Relaxed surfaces of Nb3As (P42/n)

Miller indices refer to the conventional cell with roughly a = 10.3 Å, c = 5.2 Å. A slab's termination, or an adsorbate's site, needn't be the most stable one. Unless it was free, the lattice is the bulk crystal's, which may come from another functional.

A (110) slab (16 As and 48 Nb atoms), relaxed in r2SCAN+rVV10:
64
Lattice="5.2135 0 0 0 14.5434 0 0 0 27.9885" pbc="T T F"
As 0.277 5.559 7.655
As 4.936 12.831 7.655
Nb 4.045 3.415 7.787
Nb 1.168 10.687 7.787
Nb 2.843 5.965 7.899
Nb 2.371 13.237 7.899
Nb 0.021 0.852 8.198
As 2.596 1.286 8.203
Nb 5.192 8.124 8.198
As 2.618 8.558 8.203
Nb 1.433 3.535 9.048
Nb 3.78 10.807 9.048
Nb 1.436 6.527 10.128
Nb 3.778 13.798 10.128
Nb 4.151 4.951 10.228
Nb 1.062 12.223 10.228
Nb 3.969 2.284 10.431
Nb 1.244 9.555 10.431
Nb 1.337 0.712 10.538
Nb 3.876 7.983 10.538
Nb 1.446 3.714 11.692
Nb 3.768 10.986 11.692
As 2.768 5.936 12.278
As 2.446 13.208 12.278
As 0.103 1.689 12.668
As 5.111 8.96 12.668
Nb 0.14 6.311 12.815
Nb 5.074 13.583 12.815
Nb 2.699 1.158 13.041
Nb 2.514 8.43 13.041
Nb 3.972 3.804 13.319
Nb 1.241 11.075 13.319
Nb 1.241 3.468 14.67
Nb 3.972 10.74 14.67
Nb 2.514 6.113 14.948
Nb 2.699 13.385 14.948
Nb 5.074 0.961 15.174
Nb 0.14 8.232 15.174
As 5.111 5.583 15.321
As 0.103 12.855 15.321
As 2.446 1.336 15.71
As 2.768 8.607 15.71
Nb 3.768 3.557 16.296
Nb 1.446 10.829 16.296
Nb 3.876 6.56 17.451
Nb 1.337 13.832 17.451
Nb 1.244 4.988 17.558
Nb 3.969 12.26 17.558
Nb 1.062 2.321 17.761
Nb 4.151 9.592 17.761
Nb 3.778 0.745 17.86
Nb 1.436 8.017 17.86
Nb 3.78 3.737 18.941
Nb 1.433 11.008 18.941
As 2.618 5.985 19.786
Nb 5.192 6.42 19.79
As 2.596 13.257 19.786
Nb 0.021 13.691 19.79
Nb 2.371 1.307 20.089
Nb 2.843 8.578 20.089
Nb 1.168 3.857 20.202
Nb 4.045 11.129 20.202
As 4.936 1.712 20.333
As 0.277 8.984 20.333

A (111) slab (24 As and 72 Nb atoms), relaxed in r2SCAN+rVV10:
96
Lattice="11.5298 0 0 2.3574 11.2862 0 0 0 26.684" pbc="T T F"
Nb 7.769 10.757 7.574
As 10.019 6.269 7.743
As 2.996 0.632 7.771
Nb 1.11 2.423 7.756
Nb 8.023 7.943 7.864
Nb 9.608 2.778 8.02
Nb 2.485 5.054 8.074
As 2.448 9.3 8.072
Nb 10.237 9.296 8.058
As 7.015 3.457 8.169
Nb 12.532 7.094 8.219
Nb 4.427 2.899 8.291
Nb 5.593 5.698 8.506
Nb 5.627 9.352 8.483
Nb 9.997 0.122 8.708
Nb 7.014 0.905 8.985
Nb 11.283 4.488 9.324
Nb 8.256 5.395 9.65
Nb 3.739 7.508 9.609
Nb 3.662 10.966 9.742
As 11.383 1.892 9.94
As 6.626 7.484 10.009
Nb 2.362 2.761 10.099
Nb 4.248 0.43 10.229
Nb 10.298 7.462 10.174
As 3.863 4.899 10.256
Nb 8.173 9.612 10.34
As 10.679 10.341 10.405
Nb 8.973 2.732 10.538
Nb 12.823 8.854 10.51
Nb 5.795 3.168 10.642
Nb 1.444 5.723 10.874
Nb 5.365 9.123 11.588
Nb 10.207 0.386 11.774
Nb 7.029 0.827 11.93
Nb 5.587 5.995 11.903
As 7.659 4.458 12.092
Nb 11.717 3.152 12.213
Nb 10.156 5.235 12.216
As 2.965 10.001 12.198
Nb 8.063 7.378 12.254
Nb 2.097 0.838 12.356
As 4.628 1.668 12.544
As 11.7 7.371 12.457
Nb 3.182 3.907 12.635
Nb 3.145 7.375 12.656
Nb 10.074 9.478 12.804
Nb 7.073 10.385 13.156
Nb 8.914 2.608 13.528
Nb 5.913 3.515 13.88
Nb 1.312 5.618 14.028
Nb 12.806 9.086 14.049
As 9.002 0.039 14.14
As 4.287 5.621 14.227
Nb 11.533 0.869 14.328
Nb 7.924 5.615 14.43
As 1.493 2.992 14.486
Nb 5.831 7.758 14.468
Nb 4.271 9.841 14.471
As 8.328 8.534 14.592
Nb 6.601 0.88 14.754
Nb 10.4 6.998 14.781
Nb 3.423 1.321 14.91
Nb 10.622 3.87 15.096
Nb 3.014 7.27 15.81
Nb 10.192 9.825 16.042
Nb 7.014 10.26 16.146
Nb 3.165 4.139 16.174
As 5.309 2.652 16.279
Nb 7.814 3.381 16.344
As 12.124 8.094 16.428
Nb 9.382 1.276 16.455
Nb 5.689 5.531 16.51
Nb 13.625 10.232 16.585
As 9.361 5.508 16.675
As 4.604 11.101 16.744
Nb 0.796 2.027 16.942
Nb 7.731 7.598 17.034
Nb 12.248 5.485 17.075
Nb 4.704 8.505 17.36
Nb 6.615 0.802 17.699
Nb 3.633 1.584 17.976
Nb 10.36 3.641 18.201
Nb 10.394 7.295 18.178
Nb 11.561 10.094 18.393
Nb 3.455 5.899 18.465
As 8.972 9.536 18.515
As 2.009 3.693 18.612
Nb 5.75 3.697 18.626
Nb 1.972 7.939 18.61
Nb 6.379 10.215 18.664
Nb 7.964 5.05 18.82
As 10.634 1.075 18.913
As 5.968 6.724 18.941
Nb 3.347 10.57 18.928
Nb 8.219 2.236 19.11

A (101) slab (24 As and 72 Nb atoms), relaxed in r2SCAN+rVV10:
96
Lattice="10.2837 0 0 0 11.5298 0 0 0 28.5176" pbc="T T F"
As 7.442 7.477 7.4
Nb 8.501 9.842 8.091
As 0.492 11.138 8.107
As 4.682 11.466 8.099
Nb 2.445 1.419 8.23
Nb 3.57 4.433 8.188
Nb 0.42 3.508 8.365
Nb 5.422 8.797 8.445
Nb 5.737 2.325 8.549
As 7.982 3.702 8.743
Nb 6.102 5.587 8.692
Nb 0.729 8.297 8.7
Nb 9.21 5.987 8.759
Nb 8.853 1.275 9.137
Nb 2.625 10.155 9.325
Nb 3.44 7.271 9.369
Nb 6.762 11.292 9.813
Nb 7.611 8.254 10.019
As 2.255 3.232 10.09
Nb 1.631 5.738 10.23
Nb 4.111 1.324 10.449
Nb 9.793 10.159 10.527
Nb 0.998 1.03 10.619
Nb 4.559 4.452 10.685
Nb 9.805 3.55 10.922
As 9.9 7.333 10.867
As 5.54 6.848 10.969
Nb 4.751 9.386 11.126
Nb 6.85 2.696 11.228
Nb 7.813 5.54 11.271
Nb 1.756 8.549 11.708
As 2.821 10.989 11.854
As 7.523 10.017 12.009
Nb 8.562 0.91 12.195
Nb 3.458 6.779 12.547
Nb 2.442 3.838 12.591
Nb 5.542 0.025 12.769
As 4.704 2.556 12.84
Nb 0.379 5.818 12.912
As 0.437 2.135 13.054
Nb 5.7 4.926 13.221
Nb 6.193 8.118 13.246
Nb 9.252 8.344 13.193
Nb 0.566 10.758 13.327
Nb 8.658 3.701 13.705
Nb 2.705 1.121 13.919
As 7.951 6.208 13.879
Nb 3.554 9.643 14.011
Nb 6.73 2.144 14.507
As 2.333 5.579 14.639
Nb 7.578 10.667 14.599
Nb 1.625 8.086 14.813
Nb 9.717 1.029 15.191
Nb 1.031 3.443 15.325
Nb 4.091 3.669 15.272
Nb 4.584 6.861 15.296
As 9.847 9.652 15.464
Nb 9.904 5.969 15.606
Nb 4.741 0.232 15.749
As 5.579 9.231 15.677
Nb 7.842 7.949 15.926
Nb 6.826 5.008 15.971
Nb 1.722 10.877 16.322
As 2.76 1.77 16.508
As 7.463 0.798 16.664
Nb 8.528 3.238 16.809
Nb 2.471 6.247 17.246
Nb 3.434 9.091 17.29
Nb 5.533 2.401 17.391
As 4.744 4.939 17.549
Nb 0.479 8.237 17.595
As 0.384 4.455 17.65
Nb 5.724 7.335 17.832
Nb 9.286 10.757 17.898
Nb 0.491 1.628 17.991
Nb 6.172 10.463 18.069
Nb 8.652 6.049 18.288
As 8.028 8.555 18.427
Nb 2.673 3.533 18.498
Nb 3.522 0.495 18.704
Nb 6.844 4.516 19.148
Nb 7.658 1.632 19.192
Nb 1.431 10.513 19.38
Nb 9.555 3.49 19.817
Nb 1.074 5.8 19.759
Nb 4.182 6.2 19.825
As 2.302 8.085 19.775
Nb 4.546 9.462 19.968
Nb 4.862 2.99 20.073
Nb 9.863 8.279 20.152
Nb 6.714 7.354 20.329
Nb 7.839 10.368 20.288
As 5.602 0.321 20.419
As 9.792 0.649 20.411
Nb 1.782 1.945 20.426
As 2.842 4.31 21.118

A (221) slab (32 As and 96 Nb atoms), relaxed in r2SCAN+rVV10:
128
Lattice="14.5434 0 0 7.2717 12.7122 0 0 0 27.9359" pbc="T T F"
As 5.902 7.538 7.723
Nb 8.489 8.001 7.824
As 13.388 7.669 7.859
Nb 10.906 6.525 7.972
Nb 11.162 9.101 8.175
Nb 8.108 5.652 8.706
Nb 17.001 5.422 8.769
As 16.233 10.015 8.774
Nb 4.845 5.405 8.95
As 8.965 10.358 8.943
Nb 14.01 5.44 8.998
Nb 13.255 0.715 9.11
Nb 18.325 8.371 9.132
Nb 6.344 9.842 9.077
Nb 13.642 9.963 9.255
Nb 18.412 11.245 9.472
As 12.775 3.233 9.596
As 5.676 2.968 9.654
Nb 15.314 7.709 9.927
Nb 10.745 1.602 9.976
Nb 15.413 2.947 10.001
Nb 10.793 4.941 9.954
Nb 8.325 3.155 10.274
Nb 15.815 12.202 10.281
Nb 6.506 7.444 10.379
Nb 12.248 7.639 10.367
Nb 9.528 7.905 10.384
Nb 8.385 12.472 10.361
Nb 10.97 10.681 10.696
Nb 3.763 0.898 10.809
As 13.238 12.091 10.765
As 20.522 11.729 10.941
Nb 3.449 3.667 11.039
As 15.854 5.358 11.051
As 8.544 5.62 11.227
Nb 18.084 6.809 11.256
Nb 16.831 9.703 11.53
Nb 6.049 4.867 11.595
Nb 13.332 5.047 11.645
Nb 7.974 9.94 11.638
Nb 13.505 1.641 11.782
Nb 19.476 9.56 11.821
Nb 6.221 1.763 11.94
Nb 13.804 9.682 11.888
As 8.876 1.422 12.091
As 1.667 1.675 12.106
Nb 18.254 12.508 12.14
Nb 11.007 2.937 12.305
Nb 10.709 5.959 12.722
As 5.567 7.206 12.869
Nb 15.487 7.207 12.908
As 12.842 7.414 12.937
Nb 10.849 9.126 12.883
Nb 8.19 7.401 13.137
Nb 15.196 11.898 13.071
Nb 8.428 3.832 13.207
Nb 9.627 12.054 13.213
Nb 15.699 3.985 13.284
Nb 12.23 11.969 13.302
Nb 21.153 11.755 13.392
Nb 3.733 2.168 13.652
As 13.201 3.369 13.769
Nb 3.799 5.167 13.763
As 5.935 3.592 13.941
As 15.88 9.587 13.995
Nb 18.016 8.012 14.173
As 8.614 9.81 14.167
Nb 18.083 11.011 14.284
Nb 15.205 1.424 14.544
Nb 9.585 1.21 14.634
Nb 12.188 1.125 14.723
Nb 6.116 9.194 14.652
Nb 13.387 9.347 14.729
Nb 13.625 5.778 14.799
Nb 6.619 1.281 14.865
As 8.973 5.765 14.998
Nb 6.328 5.972 15.028
Nb 10.966 4.053 15.053
As 16.248 5.973 15.067
Nb 11.106 7.22 15.214
Nb 10.808 10.242 15.631
Nb 3.561 0.671 15.796
As 20.148 11.504 15.83
As 12.94 11.757 15.845
Nb 8.011 3.497 16.048
Nb 15.594 11.416 15.996
Nb 2.339 3.619 16.115
Nb 8.311 11.538 16.154
Nb 13.841 3.239 16.298
Nb 8.483 8.132 16.291
Nb 15.766 8.312 16.341
Nb 4.985 3.476 16.406
Nb 3.731 6.37 16.68
As 13.271 7.559 16.709
As 5.961 7.821 16.885
Nb 18.366 9.512 16.897
As 1.293 1.45 16.995
Nb 18.052 12.281 17.127
As 8.577 1.088 17.171
Nb 10.845 2.498 17.239
Nb 13.43 0.707 17.575
Nb 12.287 5.274 17.552
Nb 9.567 5.54 17.569
Nb 15.309 5.735 17.557
Nb 6 0.977 17.655
Nb 13.49 10.024 17.662
Nb 6.402 10.232 17.935
Nb 6.501 5.47 18.009
Nb 11.022 8.238 17.982
Nb 11.07 11.577 17.96
As 9.04 9.946 18.34
As 16.139 10.211 18.282
Nb 3.403 1.934 18.464
Nb 8.173 3.216 18.681
Nb 3.49 4.808 18.804
Nb 8.56 12.464 18.826
Nb 15.471 3.337 18.859
Nb 7.805 7.739 18.938
As 12.85 2.821 18.993
Nb 16.97 7.774 18.986
As 5.582 3.164 19.162
Nb 13.707 7.527 19.23
Nb 4.814 7.757 19.167
Nb 10.653 4.079 19.761
Nb 10.909 6.654 19.964
Nb 13.326 5.178 20.112
As 8.427 5.51 20.077
As 15.913 5.641 20.213

A (211) slab (24 As and 72 Nb atoms), relaxed in r2SCAN+rVV10 with the first 40 atoms held:
96
Lattice="11.5298 0 0 -4.7148 13.8653 0 0 0 25.5744" pbc="T T F"
Nb 2.488 8.313 10.724
As 6.366 0.607 10.839
Nb 10.501 1.525 10.884
Nb 6.6 9.39 10.925
Nb 0.771 6.443 11.242
Nb -0.043 12.443 11.2
As 4.907 7.361 11.287
Nb 4.069 13.52 11.402
Nb 1.932 0.806 11.557
As 8.073 5.227 11.768
Nb -0.323 9.388 11.771
Nb 7.69 2.6 11.931
Nb 2.381 11.128 12.148
Nb -1.075 4.259 12.218
As 5.33 11.363 12.225
Nb -2.542 11.561 12.332
Nb 4.663 1.909 12.426
Nb 5.532 4.692 12.402
As -2.837 8.969 12.42
Nb 2.105 3.897 12.516
Nb 6.81 7.19 13.058
Nb 4.252 9.178 13.148
As 0.223 2.118 13.154
Nb 3.383 6.395 13.173
Nb 6.743 13.391 13.243
As -1.13 13.589 13.349
Nb -1.54 6.828 13.357
Nb 1.82 13.824 13.427
Nb 1.225 8.487 13.644
Nb 9.238 1.699 13.804
As 0.842 5.86 13.806
Nb 6.983 10.281 14.018
Nb 0.131 11.432 14.173
As 4.008 3.726 14.288
Nb 8.144 4.644 14.333
Nb 4.243 12.509 14.374
Nb 2.315 1.696 14.649
Nb -1.586 9.562 14.691
As 2.549 10.48 14.735
Nb 6.427 2.774 14.851
As 3.972 11.483 7.309
Nb -3.557 12.351 7.702
Nb 2.649 9.244 7.931
Nb 6.293 10.463 8.135
As 10.539 2.245 8.262
Nb 1.971 6.518 8.421
Nb -0.446 11.447 8.382
Nb 5.285 13.459 8.508
As 7.514 8.184 8.629
Nb 4.658 7.827 8.711
Nb 1.236 0.99 8.855
As -0.594 5.807 8.873
Nb 8.026 1.498 9.014
Nb 0.032 8.364 8.962
Nb 2.321 12.677 9.007
Nb 4.476 0.526 9.128
Nb 9.101 4.022 9.665
Nb -2.483 10.191 9.73
Nb 6.591 6.037 9.848
As -2.184 12.78 9.832
As 3.208 2.731 9.928
Nb 5.898 3.136 9.859
Nb 0.762 3.691 9.935
As 1.315 10.471 9.901
Nb 4.177 10.719 9.958
Nb 3.525 5.382 10.19
Nb -2.28 7.175 10.444
Nb 6.834 12.463 10.398
Nb -0.335 3.912 15.131
Nb -2.633 12.489 15.176
Nb 5.39 5.705 15.384
Nb 4.738 0.368 15.617
Nb 8.153 7.396 15.639
As 5.707 8.356 15.646
As 7.6 0.616 15.674
Nb 2.324 5.05 15.726
Nb 3.017 7.951 15.715
As 6.384 12.172 15.742
Nb -0.131 0.896 15.844
Nb -0.186 7.064 15.909
Nb 4.439 10.561 16.447
Nb 8.883 2.723 16.613
Nb 0.889 9.589 16.56
Nb 1.879 12.276 16.567
As 9.509 5.279 16.701
Nb 7.679 10.097 16.72
As 1.401 2.903 16.945
Nb 4.257 3.26 16.864
Nb -1.085 11.493 17.067
Nb 6.944 4.569 17.154
Nb 4.646 13.505 17.193
As -1.624 8.841 17.312
Nb 2.622 0.623 17.439
Nb 6.266 1.843 17.643
Nb -3.772 12.601 17.873
As 0.228 13.469 18.265

A (301) slab (32 As and 96 Nb atoms), relaxed in r2SCAN+rVV10 with the first 64 atoms held:
128
Lattice="10.2837 0 0 0 18.7184 0 0 0 27.1887" pbc="T T F"
Nb 9.713 7.137 11.105
As 4.693 11.684 11.206
As 2.355 15.091 11.165
Nb 4.571 16.585 11.163
Nb 7.83 17.912 11.238
Nb 9.244 2.446 11.403
Nb 8.675 13.121 11.371
Nb 3.533 3.964 11.504
Nb 7.595 5.232 11.543
Nb 8.58 9.937 11.468
Nb 3.438 0.78 11.601
Nb 6.182 2.317 11.6
As 0.449 11.447 11.567
As 2.787 8.403 11.847
Nb 9.911 15.978 11.894
Nb 4.769 6.707 11.952
Nb 0.373 0.153 12.43
Nb 5.515 9.424 12.372
As 7.497 7.728 12.478
Nb 4.102 13.815 12.725
Nb 6.845 15.351 12.724
As 9.835 4.684 12.757
Nb 2.688 10.899 12.781
Nb 6.75 12.168 12.821
Nb 1.704 6.194 12.857
Nb 1.04 13.686 12.921
Nb 1.608 3.01 12.953
As 5.591 4.447 13.118
Nb 2.454 16.938 13.086
As 7.929 1.041 13.16
Nb 0.571 8.994 13.219
Nb 5.713 18.265 13.161
As 2.355 0.729 14.029
Nb 4.571 2.223 14.028
Nb 9.713 11.494 13.97
Nb 7.83 3.55 14.102
As 4.693 16.041 14.07
Nb 8.675 17.477 14.235
Nb 9.244 6.802 14.268
Nb 8.58 14.294 14.332
Nb 3.533 8.32 14.368
Nb 7.595 9.588 14.408
As 0.449 15.803 14.432
Nb 3.438 5.136 14.465
Nb 6.182 6.673 14.464
As 2.787 12.759 14.711
Nb 9.911 1.616 14.758
Nb 4.769 11.063 14.816
Nb 5.515 13.78 15.237
Nb 0.373 4.509 15.295
As 7.497 12.085 15.342
Nb 6.845 0.989 15.588
As 9.835 9.041 15.621
Nb 2.688 15.255 15.645
Nb 4.102 18.171 15.589
Nb 1.704 10.55 15.721
Nb 6.75 16.524 15.685
Nb 1.608 7.367 15.818
Nb 1.04 18.042 15.785
Nb 2.454 2.576 15.951
Nb 5.713 3.903 16.025
As 7.929 5.397 16.024
As 5.591 8.803 15.983
Nb 0.571 13.35 16.083
As 5.506 14.405 7.537
As 2.352 10.768 8.262
Nb 4.621 12.127 8.496
Nb 7.836 13.41 8.494
As 0.392 7.104 8.623
Nb 8.775 9.039 8.7
Nb 3.631 18.275 8.749
Nb 9.671 2.969 8.797
Nb 3.413 15.404 8.801
Nb 9.203 16.862 8.795
Nb 7.54 0.832 8.942
As 2.88 4.165 8.853
Nb 6.149 16.569 8.856
Nb 8.294 5.854 9.013
Nb 9.847 11.484 9.044
As 7.141 3.429 9.132
Nb 4.661 2.23 9.232
Nb 0.222 14.47 9.642
As 9.967 0.454 9.658
Nb 5.284 5.13 9.717
Nb 6.858 11.041 9.798
Nb 2.689 6.68 9.892
Nb 4.105 9.447 9.887
Nb 1.777 1.928 10.02
Nb 6.748 7.878 9.971
Nb 1.062 9.334 10.038
Nb 2.497 12.619 10.166
Nb 1.613 17.441 10.177
As 5.586 0.059 10.345
Nb 5.761 13.871 10.309
As 7.928 15.358 10.307
Nb 0.686 4.698 10.368
As 4.697 1.71 16.844
Nb 9.598 15.789 16.821
As 2.355 5.13 16.882
Nb 4.523 6.617 16.88
Nb 8.671 3.047 17.012
Nb 7.787 7.869 17.023
Nb 9.221 11.153 17.15
Nb 3.535 12.61 17.218
Nb 8.507 18.56 17.169
Nb 6.179 11.04 17.302
Nb 7.595 13.808 17.297
Nb 3.426 9.447 17.39
As 0.317 1.315 17.531
Nb 10.061 6.018 17.547
Nb 4.999 15.357 17.471
Nb 5.622 18.258 17.957
Nb 0.436 9.004 18.145
As 3.143 17.059 18.057
Nb 2.744 0.937 18.246
Nb 1.99 14.634 18.176
Nb 4.135 3.919 18.333
As 7.404 16.323 18.335
Nb 6.653 2.213 18.439
Nb 1.081 3.626 18.394
Nb 6.871 5.083 18.388
Nb 0.612 17.518 18.391
Nb 1.508 11.449 18.489
As 9.891 13.384 18.566
Nb 2.448 7.077 18.695
Nb 5.663 8.36 18.693
As 7.932 9.719 18.927
As 4.778 6.083 19.651

A (111) slab (24 As and 72 Nb atoms), relaxed in r2SCAN+rVV10:
96
Lattice="11.5298 0 0 2.3574 11.2862 0 0 0 27.0768" pbc="T T F"
Nb 10.998 4.553 7.612
As 11.423 1.897 7.669
Nb 8.511 5.811 7.933
As 6.456 7.522 7.97
As 3.79 4.873 8.118
Nb 3.592 7.61 8.249
As 10.654 10.334 8.223
Nb 3.638 11.018 8.155
Nb 10.469 7.404 8.272
Nb 4.227 0.315 8.443
Nb 2.565 2.573 8.435
Nb 8.144 9.53 8.489
Nb 9.11 2.963 8.553
Nb 5.718 3.21 8.877
Nb 12.79 8.917 8.893
Nb 1.373 5.703 9.011
Nb 10.232 0.427 9.646
Nb 5.333 9.157 9.726
Nb 7.019 0.871 9.815
Nb 5.468 5.989 9.998
As 7.601 4.531 10.088
Nb 11.701 3.136 10.173
Nb 7.989 7.428 10.289
Nb 10.107 5.258 10.438
Nb 2.123 0.826 10.519
As 2.923 10.063 10.495
As 11.647 7.378 10.619
As 4.634 1.65 10.676
Nb 3.193 3.943 10.69
Nb 10.017 9.47 10.729
Nb 3.166 7.421 10.924
Nb 7.06 10.393 11.238
Nb 8.831 2.636 11.515
As 8.92 0.052 11.999
Nb 5.921 3.486 11.966
Nb 1.291 5.593 12.078
Nb 12.734 9.132 12.215
Nb 11.435 0.867 12.325
As 4.355 5.61 12.365
As 1.481 2.958 12.471
Nb 7.845 5.588 12.473
Nb 5.83 7.803 12.594
As 8.334 8.54 12.655
Nb 4.282 9.896 12.701
Nb 6.565 0.826 12.77
Nb 10.405 6.991 12.903
Nb 3.416 1.269 13.051
Nb 10.574 3.827 13.111
Nb 3.055 7.25 13.965
Nb 10.214 9.808 14.026
Nb 3.225 4.086 14.174
Nb 7.065 10.251 14.307
Nb 9.348 1.181 14.375
As 5.296 2.537 14.422
Nb 7.8 3.274 14.483
Nb 5.785 5.489 14.604
As 12.149 8.119 14.605
As 9.275 5.467 14.712
Nb 2.194 10.21 14.751
Nb 0.896 1.945 14.862
Nb 12.339 5.484 14.999
Nb 7.709 7.591 15.111
As 4.71 11.025 15.078
Nb 4.798 8.441 15.561
Nb 6.57 0.684 15.839
Nb 10.464 3.657 16.153
Nb 3.613 1.607 16.348
Nb 10.436 7.134 16.387
As 8.996 9.427 16.401
As 1.982 3.699 16.458
As 10.706 1.014 16.582
Nb 3.523 5.819 16.639
Nb 11.507 10.251 16.558
Nb 5.64 3.649 16.788
Nb 1.929 7.941 16.904
As 6.029 6.546 16.989
Nb 8.162 5.088 17.078
Nb 6.61 10.206 17.262
Nb 8.297 1.92 17.351
Nb 3.398 10.65 17.431
Nb 12.257 5.374 18.066
Nb 0.84 2.16 18.184
Nb 7.912 7.867 18.2
Nb 4.52 8.114 18.524
Nb 5.486 1.547 18.588
Nb 11.065 8.504 18.642
Nb 9.403 10.762 18.634
Nb 10.038 3.467 18.827
Nb 3.161 3.673 18.805
Nb 9.992 0.059 18.922
As 2.976 0.743 18.854
As 9.84 6.204 18.959
As 7.173 3.555 19.107
Nb 5.119 5.266 19.144
As 2.206 9.18 19.407
Nb 2.631 6.524 19.465

A (221) slab (32 As and 96 Nb atoms), relaxed in r2SCAN+rVV10:
128
Lattice="14.5434 0 0 7.2717 12.7122 0 0 0 28.1665" pbc="T T F"
Nb 8.499 11.878 7.687
As 13.149 11.772 7.829
As 20.491 11.737 7.88
Nb 15.742 12.176 7.91
Nb 18.075 10.594 8.07
Nb 11.064 0.525 8.301
As 1.596 1.461 8.763
Nb 15.33 9.812 8.826
Nb 9.68 9.627 8.882
As 8.916 1.855 9.022
Nb 12.17 9.6 9.043
Nb 6.754 9.544 9.155
Nb 10.938 12.43 9.183
Nb 6.323 1.299 9.254
Nb 13.567 1.356 9.321
Nb 3.717 2.595 9.599
As 13.005 7.194 9.745
As 5.542 7.303 9.86
Nb 18.084 9.076 10.096
Nb 3.523 5.629 10.212
Nb 8.189 7.119 10.226
Nb 7.945 11.805 10.2
Nb 15.806 3.598 10.406
Nb 15.661 7.284 10.387
Nb 8.4 3.91 10.543
Nb 13.777 11.621 10.466
Nb 19.453 11.768 10.463
Nb 16.779 12.076 10.492
Nb 10.938 2.13 10.793
As 5.866 3.472 10.79
As 13.209 3.533 10.818
Nb 11.011 5.041 10.936
Nb 10.767 7.843 11.136
As 8.626 9.478 11.24
As 15.829 9.765 11.331
Nb 10.789 10.967 11.398
Nb 2.269 1.135 11.661
Nb 7.955 1.445 11.722
Nb 13.338 9.058 11.713
Nb 6.088 9.207 11.802
Nb 4.942 1.104 11.867
Nb 13.783 1.15 11.998
Nb 6.306 5.804 11.998
Nb 13.498 5.94 12.025
As 16.135 5.563 12.224
Nb 3.692 3.943 12.311
As 8.957 5.824 12.282
Nb 18.289 7.075 12.436
Nb 17.994 10.115 12.845
As 12.837 11.434 12.933
Nb 10.851 0.562 12.986
As 20.142 11.583 13.03
Nb 8.246 11.331 13.095
Nb 15.191 3.333 13.22
Nb 15.483 11.55 13.228
Nb 9.614 3.491 13.336
Nb 15.713 7.973 13.32
Nb 6.556 3.229 13.408
Nb 12.236 3.41 13.391
Nb 8.414 8.085 13.48
Nb 11.025 6.341 13.762
As 5.915 7.548 13.927
Nb 11.055 9.33 13.861
As 13.214 7.767 14.034
As 1.329 1.019 14.133
As 8.629 1.238 14.24
Nb 10.76 12.169 14.306
Nb 3.519 2.445 14.405
Nb 6.129 0.701 14.686
Nb 13.373 0.813 14.847
Nb 4.929 5.295 14.83
Nb 16.85 5.376 14.776
Nb 7.988 5.557 14.759
Nb 13.895 5.453 14.946
Nb 6.332 9.948 14.939
As 16.216 9.915 15.136
Nb 13.569 10.167 15.071
Nb 18.236 8.224 15.181
As 8.978 10.064 15.234
Nb 18.365 11.383 15.322
Nb 10.798 1.711 15.731
As 5.587 2.962 15.885
As 12.952 3.223 15.943
Nb 10.852 4.843 15.856
Nb 15.589 2.846 16.142
Nb 8.237 2.982 16.169
Nb 15.304 7.636 16.169
Nb 9.602 7.682 16.299
Nb 6.589 7.341 16.445
Nb 15.727 12.291 16.365
Nb 12.274 7.651 16.505
Nb 8.477 12.44 16.454
Nb 11.026 10.531 16.769
As 20.53 11.733 16.836
As 13.189 12.021 16.927
Nb 3.776 0.943 17.03
Nb 3.532 3.745 17.231
As 15.878 5.253 17.349
As 8.678 5.314 17.377
Nb 18.148 6.656 17.373
Nb 6.144 4.876 17.624
Nb 19.579 9.422 17.674
Nb 16.905 9.731 17.704
Nb 8.038 9.877 17.7
Nb 13.426 1.502 17.779
Nb 13.281 5.188 17.761
Nb 6.354 1.667 17.94
Nb 11.02 3.157 17.954
Nb 13.87 9.693 17.967
Nb 18.274 12.422 18.07
As 9.002 1.483 18.307
As 1.539 1.592 18.421
Nb 10.826 6.191 18.567
Nb 15.52 7.43 18.845
Nb 8.22 7.487 18.913
Nb 10.877 9.068 18.984
Nb 15.061 11.954 19.011
As 5.627 6.931 19.144
Nb 9.645 11.898 19.124
Nb 21.028 11.686 19.34
Nb 12.135 11.871 19.284
As 12.948 7.325 19.404
Nb 18.023 8.261 19.865
Nb 18.283 10.904 20.097
Nb 6.073 9.322 20.256
As 8.666 9.726 20.337
As 15.867 9.761 20.286
Nb 13.316 9.62 20.479
